Relaxed structures: Fm-3m K2S(110) on I-4 Cu2ZnSnS4(100)

3 cells of K2S(110) on 2 of Cu2ZnSnS4(100), with [1-10] along [010]; the film is strained by +3.6% and −2.5% in the plane and −0.5% along its normal. The learned potential PET-MAD placed the film on the substrate, for up to three pairs of terminations. DFT then relaxed up to 6 Å on each side of the interface, with the rest of the substrate held and the rest of the film rigid, and the same atoms of each slab alone.

The interface (36 Cu, 42 K, 93 S, 18 Sn and 18 Zn atoms), relaxed in r2SCAN+rVV10:
207
Lattice="5.3958 0 0 0 21.5378 0 0 0 56" pbc="T T F"
S 1.843 4.797 7.369
S 1.843 15.566 7.369
S 3.369 6.274 7.473
S 3.369 17.043 7.473
Sn 2.123 8.341 8.584
Sn 2.123 19.11 8.584
Zn 5.387 5.524 8.759
Zn 5.387 16.293 8.759
Cu 2.264 3.329 8.959
Cu 2.264 14.097 8.959
Cu 0.347 10.395 9.349
Cu 0.347 21.164 9.349
S 1.499 1.409 9.892
S 1.499 12.178 9.892
S 4.068 4.079 10.045
S 4.068 14.847 10.045
S 4.008 9.297 10.057
S 4.008 20.066 10.057
S 1.252 6.74 10.268
S 1.252 17.509 10.268
Sn 0.036 2.68 11.447
Cu 2.706 5.37 11.363
Zn 2.773 10.751 11.355
Sn 0.036 13.449 11.447
Cu 2.706 16.139 11.363
Zn 2.773 21.52 11.355
Cu 5.345 8.118 11.51
Cu 5.345 18.887 11.51
S 4.066 6.667 12.714
S 1.294 9.521 12.725
S 4.066 17.436 12.714
S 1.294 20.29 12.725
S 4.011 1.289 12.84
S 1.458 4.083 12.823
S 4.011 12.057 12.84
S 1.458 14.852 12.823
Cu 0 0 14.12
Cu 2.698 2.692 14.12
Zn 0 5.385 14.12
Sn 2.698 8.077 14.12
Cu 0 10.769 14.12
Cu 2.698 13.461 14.12
Zn 0 16.153 14.12
Sn 2.698 18.846 14.12
S 1.393 1.3 15.39
S 3.968 4.085 15.425
S 1.393 12.069 15.39
S 3.968 14.854 15.425
S 1.305 6.684 15.547
S 4.125 9.469 15.513
S 1.305 17.453 15.547
S 4.125 20.238 15.513
Zn 2.698 0 16.818
Sn 0 2.692 16.818
Cu 2.698 5.385 16.818
Cu 0 8.077 16.818
Zn 2.698 10.769 16.818
Sn 0 13.461 16.818
Cu 2.698 16.153 16.818
Cu 0 18.846 16.818
S 4.091 6.684 18.088
S 1.27 9.469 18.123
S 4.091 17.453 18.088
S 1.27 20.238 18.123
S 4.003 1.3 18.245
S 1.428 4.085 18.21
S 4.003 12.069 18.245
S 1.428 14.854 18.21
Cu 0 0 19.516
Cu 2.698 2.692 19.516
Zn 0 5.385 19.516
Sn 2.698 8.077 19.516
Cu 0 10.769 19.516
Cu 2.698 13.461 19.516
Zn 0 16.153 19.516
Sn 2.698 18.846 19.516
S 1.393 1.3 20.786
S 3.968 4.085 20.821
S 1.393 12.069 20.786
S 3.968 14.854 20.821
S 1.305 6.684 20.943
S 4.125 9.469 20.908
S 1.305 17.453 20.943
S 4.125 20.238 20.908
Zn 2.698 0 22.213
Sn 0 2.692 22.213
Cu 2.698 5.385 22.213
Cu 0 8.077 22.213
Zn 2.698 10.769 22.213
Sn 0 13.461 22.213
Cu 2.698 16.153 22.213
Cu 0 18.846 22.213
S 4.091 6.684 23.484
S 1.27 9.469 23.519
S 4.091 17.453 23.484
S 1.27 20.238 23.519
S 4.003 1.3 23.641
S 1.428 4.085 23.606
S 4.003 12.069 23.641
S 1.428 14.854 23.606
Cu 0 0 24.911
Cu 2.698 2.692 24.911
Zn 0 5.385 24.911
Sn 2.698 8.077 24.911
Cu 0 10.769 24.911
Cu 2.698 13.461 24.911
Zn 0 16.153 24.911
Sn 2.698 18.846 24.911
S 1.389 1.316 26.106
S 1.389 12.072 26.147
S 3.962 4.069 26.177
S 3.994 14.83 26.22
S 1.288 6.707 26.333
S 4.068 9.512 26.323
S 4.116 20.244 26.322
S 1.292 17.487 26.356
Sn 5.389 2.661 27.546
Cu 2.664 5.335 27.56
Cu 0.029 8.158 27.599
Sn 0.04 13.436 27.638
Cu 2.714 16.187 27.609
Zn 2.516 21.456 27.566
Zn 2.576 10.791 27.663
Cu 0.006 18.903 27.756
S 4.078 6.656 28.711
S 4.164 17.35 28.867
S 3.935 1.293 29.013
S 1.392 4.079 28.978
S 1.129 9.558 29.035
S 1.595 14.757 28.994
S 1.298 20.305 29.036
S 4.06 11.963 29.074
Cu 4.576 20.718 29.591
Cu 3.251 3.241 29.87
Cu 3.446 13.955 30.004
Zn 0.116 5.658 30.213
Sn 2.997 8.318 30.206
Zn 0.113 16.093 30.291
Cu 4.806 10.153 30.595
Sn 3.506 18.791 30.924
K 1.02 1.446 31.12
S 1.226 17.884 31.198
S 1.416 6.97 31.508
S 4.019 4.398 31.555
K 1.425 12.465 31.7
S 4.497 14.662 31.787
S 4.378 10.6 32.728
S 4.819 3.234 33.135
K 1.939 15.84 33.176
S 3.894 18.421 33.379
K 1.169 19.958 33.371
K 1.66 9.191 33.454
K 1.95 4.925 33.629
K 4.372 12.831 35.142
K 4.198 1.758 35.748
K 4.407 16.224 35.718
S 1.761 7.204 35.835
K 4.395 9.074 35.799
S 1.681 14.392 35.821
S 1.48 0.134 35.88
K 4.492 5.532 35.872
K 4.153 19.966 35.987
K 1.638 1.865 38.369
S 4.335 3.638 38.368
K 1.637 5.41 38.368
K 1.638 9.045 38.369
S 4.335 10.818 38.368
K 1.637 12.589 38.368
K 1.638 16.224 38.369
S 4.335 17.997 38.368
K 1.637 19.769 38.368
S 1.637 0.049 40.959
K 4.334 1.82 40.959
K 4.336 5.455 40.959
S 1.637 7.228 40.959
K 4.334 9 40.959
K 4.336 12.634 40.959
S 1.637 14.407 40.959
K 4.334 16.179 40.959
K 4.336 19.814 40.959
S 4.335 3.638 43.55
K 1.637 5.41 43.549
S 4.335 10.818 43.55
K 1.637 12.589 43.549
S 4.335 17.997 43.55
K 1.637 19.769 43.549
K 1.638 1.865 43.55
K 1.638 9.045 43.55
K 1.638 16.224 43.55
K 4.333 1.8 46.084
K 4.333 5.479 46.087
K 4.333 8.98 46.084
K 4.333 12.658 46.087
K 4.333 16.159 46.084
K 4.333 19.837 46.087
S 1.631 0.051 46.188
S 1.631 7.23 46.188
S 1.631 14.409 46.188
S 4.329 3.64 48.545
S 4.329 10.819 48.545
S 4.329 17.998 48.545
K 1.634 1.989 48.675
K 1.633 5.299 48.681
K 1.634 9.168 48.675
K 1.633 12.478 48.681
K 1.634 16.347 48.675
K 1.633 19.658 48.681

The strained slab of Fm-3m K2S(110) alone (42 K and 21 S atoms), relaxed in r2SCAN+rVV10:
63
Lattice="5.3958 0 0 0 21.5378 0 0 0 28.8" pbc="T T F"
K 1.656 2.019 6.685
K 1.655 5.331 6.681
K 1.651 9.203 6.684
K 1.649 12.512 6.686
K 1.657 16.371 6.678
K 1.655 19.685 6.678
S 4.352 3.672 6.816
S 4.347 10.856 6.816
S 4.353 18.026 6.809
S 1.652 0.081 9.173
S 1.65 7.265 9.175
S 1.652 14.444 9.176
K 4.353 1.827 9.275
K 4.351 5.517 9.271
K 4.351 9.014 9.274
K 4.351 12.698 9.273
K 4.352 16.189 9.271
K 4.354 19.868 9.267
K 1.657 1.899 11.81
S 4.355 3.673 11.809
K 1.656 5.444 11.809
K 1.657 9.079 11.81
S 4.355 10.852 11.809
K 1.656 12.623 11.809
K 1.657 16.258 11.81
S 4.355 18.031 11.809
K 1.656 19.803 11.809
S 1.657 0.083 14.4
K 4.354 1.855 14.4
K 4.355 5.489 14.401
S 1.657 7.262 14.4
K 4.354 9.034 14.4
K 4.355 12.668 14.401
S 1.657 14.441 14.4
K 4.354 16.213 14.4
K 4.355 19.848 14.401
K 1.657 1.899 16.991
S 4.355 3.673 16.991
K 1.656 5.444 16.99
K 1.657 9.079 16.991
S 4.355 10.852 16.991
K 1.656 12.623 16.99
K 1.657 16.258 16.991
S 4.355 18.031 16.991
K 1.656 19.803 16.99
K 4.352 1.834 19.524
K 4.353 5.513 19.528
K 4.352 9.014 19.524
K 4.353 12.692 19.528
K 4.352 16.193 19.524
K 4.353 19.872 19.528
S 1.651 0.085 19.629
S 1.651 7.264 19.629
S 1.651 14.443 19.629
S 4.348 3.674 21.986
S 4.348 10.853 21.986
S 4.348 18.033 21.986
K 1.653 2.023 22.117
K 1.652 5.333 22.122
K 1.653 9.202 22.117
K 1.652 12.512 22.122
K 1.653 16.381 22.117
K 1.652 19.692 22.122

The interface (36 Cu, 42 K, 93 S, 18 Sn and 18 Zn atoms), relaxed in r2SCAN+rVV10:
207
Lattice="5.3958 0 0 0 21.5378 0 0 0 56" pbc="T T F"
S 3.938 6.584 6.845
S 1.429 9.623 6.78
S 3.938 17.353 6.845
S 1.429 20.392 6.78
Sn 2.661 8.156 8.093
Sn 2.661 18.925 8.093
Zn 5.148 5.97 8.544
Cu 0.255 10.191 8.486
Zn 5.148 16.738 8.544
Cu 0.255 20.959 8.486
Cu 2.686 2.675 9.312
Cu 2.686 13.443 9.312
S 1.24 1.166 9.638
S 1.24 11.935 9.638
S 4.138 4.163 9.69
S 4.138 14.932 9.69
S 1.423 6.748 9.788
S 4.058 9.38 9.768
S 1.423 17.517 9.788
S 4.058 20.149 9.768
Cu 0.019 8.05 11.049
Cu 0.019 18.819 11.049
Cu 2.729 5.372 11.065
Zn 2.709 10.719 11.062
Cu 2.729 16.141 11.065
Zn 2.709 21.488 11.062
Sn 0.029 2.676 11.153
Sn 0.029 13.445 11.153
S 4.102 6.687 12.364
S 1.262 9.462 12.402
S 4.102 17.456 12.364
S 1.262 20.231 12.402
S 3.975 1.28 12.527
S 1.463 4.11 12.499
S 3.975 12.049 12.527
S 1.463 14.879 12.499
Cu 0 0 13.791
Cu 2.698 2.692 13.791
Zn 0 5.385 13.791
Sn 2.698 8.077 13.791
Cu 0 10.769 13.791
Cu 2.698 13.461 13.791
Zn 0 16.153 13.791
Sn 2.698 18.846 13.791
S 1.393 1.3 15.061
S 3.968 4.085 15.096
S 1.393 12.069 15.061
S 3.968 14.854 15.096
S 1.305 6.684 15.218
S 4.125 9.469 15.184
S 1.305 17.453 15.218
S 4.125 20.238 15.184
Zn 2.698 0 16.489
Sn 0 2.692 16.489
Cu 2.698 5.385 16.489
Cu 0 8.077 16.489
Zn 2.698 10.769 16.489
Sn 0 13.461 16.489
Cu 2.698 16.153 16.489
Cu 0 18.846 16.489
S 4.091 6.684 17.759
S 1.27 9.469 17.794
S 4.091 17.453 17.759
S 1.27 20.238 17.794
S 4.003 1.3 17.916
S 1.428 4.085 17.882
S 4.003 12.069 17.916
S 1.428 14.854 17.882
Cu 0 0 19.187
Cu 2.698 2.692 19.187
Zn 0 5.385 19.187
Sn 2.698 8.077 19.187
Cu 0 10.769 19.187
Cu 2.698 13.461 19.187
Zn 0 16.153 19.187
Sn 2.698 18.846 19.187
S 1.393 1.3 20.457
S 3.968 4.085 20.492
S 1.393 12.069 20.457
S 3.968 14.854 20.492
S 1.305 6.684 20.614
S 4.125 9.469 20.579
S 1.305 17.453 20.614
S 4.125 20.238 20.579
Zn 2.698 0 21.885
Sn 0 2.692 21.885
Cu 2.698 5.385 21.885
Cu 0 8.077 21.885
Zn 2.698 10.769 21.885
Sn 0 13.461 21.885
Cu 2.698 16.153 21.885
Cu 0 18.846 21.885
S 4.091 6.684 23.155
S 1.27 9.469 23.19
S 4.091 17.453 23.155
S 1.27 20.238 23.19
S 4.003 1.3 23.312
S 1.428 4.085 23.277
S 4.003 12.069 23.312
S 1.428 14.854 23.277
Cu 0 0 24.582
Cu 2.698 2.692 24.582
Zn 0 5.385 24.582
Sn 2.698 8.077 24.582
Cu 0 10.769 24.582
Cu 2.698 13.461 24.582
Zn 0 16.153 24.582
Sn 2.698 18.846 24.582
S 1.425 12.054 25.838
S 1.423 1.286 25.861
S 3.94 4.092 25.887
S 3.938 14.865 25.856
S 1.289 6.686 26.009
S 4.137 9.47 25.973
S 1.299 17.453 26
S 4.104 20.254 25.992
Sn 5.298 2.583 27.249
Sn 5.384 13.462 27.203
Cu 2.628 5.323 27.29
Cu 0.009 8.086 27.316
Zn 2.709 10.762 27.299
Cu 2.63 16.084 27.289
Cu 0.007 18.829 27.295
Zn 2.618 21.462 27.368
S 3.978 6.738 28.496
S 3.993 17.468 28.47
S 1.358 9.418 28.594
S 1.26 4.096 28.689
S 4.168 11.972 28.731
S 1.256 14.919 28.708
S 1.245 20.174 28.671
S 4.162 1.078 28.866
Cu 2.728 2.618 29.073
Cu 2.762 13.503 29.119
Zn 0.281 5.946 29.681
Zn 0.318 16.849 29.71
Cu 5.179 10.243 29.867
Sn 3.096 19.171 30.136
Sn 2.819 8.172 30.201
Cu 5.252 20.862 30.299
S 1.619 17.523 31.317
S 1.247 6.829 31.43
S 3.901 9.792 31.562
S 4.626 20.874 32.407
K 2.982 1.831 33.414
K 2.264 12.164 33.463
K 1.98 19.458 33.631
K 2.253 15.584 33.661
S 4.942 13.93 33.785
S 0.279 0.44 33.913
K 1.962 5.126 33.948
K 2.011 8.489 33.913
S 4.647 6.628 34.072
S 2.216 17.721 36.24
S 2.263 3.161 36.347
S 2.153 10.425 36.323
K 4.883 12.178 36.294
K 4.923 15.835 36.266
K 4.904 19.483 36.259
K 4.818 8.686 36.382
K 4.885 4.931 36.508
K 4.974 1.622 36.59
K 2.204 1.421 38.934
K 2.205 5.056 38.935
S 4.903 6.829 38.935
K 2.204 8.6 38.934
K 2.205 12.235 38.935
S 4.903 14.008 38.935
K 2.204 15.78 38.934
K 2.205 19.414 38.935
S 4.903 21.187 38.935
K 4.903 1.466 41.526
S 2.205 3.239 41.525
K 4.902 5.011 41.525
K 4.903 8.645 41.526
S 2.205 10.418 41.525
K 4.902 12.19 41.525
K 4.903 15.825 41.526
S 2.205 17.598 41.525
K 4.902 19.369 41.525
K 2.204 1.421 44.116
K 2.205 5.056 44.117
S 4.903 6.829 44.116
K 2.204 8.6 44.116
K 2.205 12.235 44.117
S 4.903 14.008 44.116
K 2.204 15.78 44.116
K 2.205 19.414 44.117
S 4.903 21.187 44.116
K 4.901 1.49 46.654
K 4.9 4.991 46.65
K 4.901 8.669 46.654
K 4.9 12.17 46.65
K 4.901 15.848 46.654
K 4.9 19.349 46.65
S 2.199 3.241 46.755
S 2.199 10.42 46.755
S 2.199 17.599 46.755
S 4.896 6.83 49.111
S 4.896 14.009 49.111
S 4.896 21.189 49.111
K 2.2 1.31 49.248
K 2.201 5.179 49.242
K 2.2 8.489 49.248
K 2.201 12.358 49.242
K 2.2 15.669 49.248
K 2.201 19.538 49.242
